Relaxed point defects in In2Mo3O12 (Pbcn)

Each is one defect in a periodic cell, named by the atoms that it adds and removes. Nearby atoms may have rearranged, and its site needn't be the most stable one. Unless it was free, the lattice is the bulk crystal's, which may come from another functional.

One interstitial Al atom (AlIn8Mo12O48, net moment 1 μB), relaxed in r2SCAN with the lattice free:
69
Lattice="0.0127 9.5209 -0.1166 0.3147 -0.1173 9.824 13.8516 9.4209 10.1369" pbc="T T T"
O 1.218 10.085 1.182
Mo 0.223 9.089 2.204
O 2.993 2.714 3.027
O 1.264 7.923 3.056
Mo 4.995 8.564 3.896
O 5.326 10.296 4.089
O 2.538 5.272 4.174
Mo 2.325 3.526 4.379
O 0.636 3.089 4.554
In 1.759 7.096 4.919
O 3.618 8.138 4.891
In 5.459 11.878 5.473
O 3.267 2.919 5.84
O 0.787 8.752 5.846
O 7.481 11.402 5.833
O 7.92 5.656 6.224
O 2.569 6.552 6.868
O 5.7 3.945 7.036
O 4.526 10.813 7.076
Al 3.031 2.362 7.626
Mo 7.042 4.962 7.587
O 1.578 1.329 7.674
O 9.375 10.826 7.877
O 2.314 3.985 8.044
Mo 2.348 5.741 8.403
O 8.136 13.514 8.462
O 6.363 6.257 8.553
Mo 5.093 10.372 8.854
O 0.812 6.302 9.018
O 4.728 8.699 9.245
O 6.695 10.998 9.211
O 3.672 11.579 9.21
O 3.634 6.101 9.552
In 12.333 16.592 9.627
In 8.594 11.789 9.664
O 10.272 7.541 10.118
O 12.935 12.119 10.106
In 5.44 7.011 10.306
O 10.217 12.776 10.442
O 7.447 7.777 10.701
O 12.174 14.81 10.744
In 1.916 2.732 10.758
O 9.128 10.075 10.806
Mo 11.855 13.09 11.027
Mo 9.059 8.348 11.113
O 7.573 12.588 11.428
O 12.88 17.641 11.373
O 5.881 5.357 11.552
O 4.89 8.1 12.047
Mo 6.97 13.885 12.425
O 9.357 8.078 12.838
O 12.022 12.7 12.771
O 8.335 14.847 13.003
O 13.213 10.024 13.616
O 6.064 13.212 13.799
O 6.711 7.494 14.205
In 8.797 6.921 14.524
In 12.442 11.738 14.587
O 10.512 10.866 14.905
O 10.847 16.019 14.915
O 13.699 15.555 15.264
O 11.834 13.447 15.728
O 8.927 8.636 15.827
Mo 12.085 15.183 15.866
Mo 9.258 10.361 16.026
O 12.845 10.784 16.505
Mo 14.019 9.761 17.3
O 12.018 15.661 17.563
O 13.25 8.799 18.558
